Relaxed structures: Mn2Fe3

The amount of Cr in Mn2Fe3 was varied, by putting it in place of one Mn atom (site 1 of 2) in cells of 20 and 10 atoms. In each cell the atoms and the lattice relaxed.

Mn2Fe3 (P4/mmm), spin-polarized, relaxed in r2SCAN (doubtful):
{"group": "P4/mmm", "cell": {"a": 2.534, "c": 19.454}, "sites": [["Fe", "1a", 0, 0, 0], ["Fe", "1d", 0.5, 0.5, 0.5], ["Fe", "2h", 0.5, 0.5, 0.0999], ["Fe", "2h", 0.5, 0.5, 0.3061], ["Mn", "2g", 0, 0, 0.2047], ["Mn", "2g", 0, 0, 0.4039]]}

Mn2Fe3 (P4/mmm), spin-polarized, relaxed in PBEsol (doubtful):
{"group": "P4/mmm", "cell": {"a": 2.429, "c": 17.445}, "sites": [["Fe", "1a", 0, 0, 0], ["Fe", "1d", 0.5, 0.5, 0.5], ["Fe", "2h", 0.5, 0.5, 0.1004], ["Fe", "2h", 0.5, 0.5, 0.3], ["Mn", "2g", 0, 0, 0.1999], ["Mn", "2g", 0, 0, 0.3999]]}

Cr substituting for Mn (site 1 of 2) in Mn2Fe3 (P4/mmm), 12.5% Cr, spin-polarized, relaxed in r2SCAN (second run) (doubtful):
20
Lattice="-2.5759 2.5759 0 -2.5759 -2.5759 0 2.5759 0 19.6827" pbc="T T T"
Fe -2.576 0 0.003
Fe 0 0 0.002
Fe -1.288 -1.288 1.89
Fe -1.288 1.288 1.89
Mn -2.576 0 3.888
Cr 0 0 3.884
Fe -1.288 -1.288 5.895
Fe -1.288 1.288 5.895
Mn -2.576 0 7.833
Mn 0 0 7.848
Fe -1.288 -1.288 9.818
Fe -1.288 1.288 9.818
Mn -2.576 0 11.827
Mn 0 0 11.82
Fe -1.288 -1.288 13.82
Fe -1.288 1.288 13.82
Mn -2.576 0 15.817
Mn 0 0 15.813
Fe -1.288 -1.288 17.782
Fe -1.288 1.288 17.782
